Relaxed surfaces of TiIn2Se5 (P-1)

Miller indices refer to the conventional cell with roughly a = 6.8 Å, b = 10.2 Å, c = 7.7 Å, alpha = 124.2°, beta = 72.1°, gamma = 109.4°. A slab's termination, or an adsorbate's site, needn't be the most stable one. Unless it was free, the lattice is the bulk crystal's, which may come from another functional.

A (010) slab (8 In, 20 Se and 4 Ti atoms), relaxed in r2SCAN+rVV10:
32
Lattice="6.7623 0 0 2.3086 7.2601 0 0 0 30.9495" pbc="T T F"
Se 4.832 0.652 7.35
Se 2.314 3.06 8.49
In 6.912 1.605 8.632
Se 3.911 6.705 8.562
Ti 3.666 0.816 9.411
In 2.473 5.129 10.117
Se 5.351 2.562 10.436
Se 6.818 6.083 10.653
Se 2.386 1.226 11.898
Se 3.692 4.767 12.355
In 6.669 1.826 12.566
Ti 5.544 6.434 12.914
Se 6.841 4.151 13.762
Se 5.319 0.269 14.065
In 2.374 5.359 14.684
Se 4.64 6.637 15.265
Se 3.345 2.962 15.684
In 5.611 4.241 16.266
Se 7.12 2.07 16.884
Se 7.906 5.449 17.187
Ti 2.441 3.165 18.036
In 5.77 0.513 18.384
Se 4.293 4.833 18.594
Se 3.29 1.114 19.052
Se 1.167 3.517 20.297
Se 2.634 7.037 20.514
In 5.512 4.471 20.833
Ti 2.011 1.524 21.538
In 5.527 0.735 22.317
Se 4.074 2.895 22.388
Se 5.671 6.539 22.46
Se 0.845 1.687 23.599

A (011) slab (12 In, 30 Se and 6 Ti atoms), relaxed in r2SCAN+rVV10 with the first 22 atoms held:
48
Lattice="6.7623 0 0 -1.0594 14.7317 0 0 0 28.7647" pbc="T T F"
Se 3.716 7.291 12.004
In 5.79 11.292 11.994
In 6.615 0.906 12.29
In 2.456 5.097 12.391
In 2.222 9.443 12.688
Se 4.296 13.444 12.678
Se -0.08 5.354 13.109
Se 1.282 11.987 13.248
Ti 5.827 7.629 13.497
Se 3.697 3.365 13.829
Se 4.549 9.956 14.114
Se 0.068 2.05 14.651
Se 0.92 8.641 14.935
Ti 5.553 4.377 15.267
Se 3.335 0.019 15.517
Se 4.698 6.652 15.656
In 2.396 2.563 16.077
Se -0.738 13.294 16.087
In 2.162 6.908 16.374
In 4.764 11.1 16.474
In 5.59 0.714 16.771
Se 0.902 4.715 16.761
Se 4.877 2.979 7.39
Se 1.657 1.253 7.655
In 0.197 3.04 8.972
Ti 3.723 1.917 9.171
In -0.467 14.209 9.237
Se 3.625 14.284 9.176
Se 0.45 11.871 9.536
Se 2.338 4.214 9.834
Se 3.563 10.672 10.463
Se 5.34 2.762 11.006
Ti 2.38 12.693 11.061
Se 2.197 0.484 11.239
Se -0.009 8.71 11.434
Se 4.626 3.296 17.331
Se 2.421 11.522 17.526
Ti 1.178 14.045 17.704
Se 6.039 9.244 17.758
Se 1.054 1.334 18.302
Se 2.28 7.792 18.931
Se 4.167 0.135 19.229
In 4.025 12.528 19.528
Ti 0.894 10.089 19.594
Se -0.067 12.454 19.588
In 4.42 8.966 19.792
Se 2.96 10.753 21.11
Se -0.26 9.027 21.375
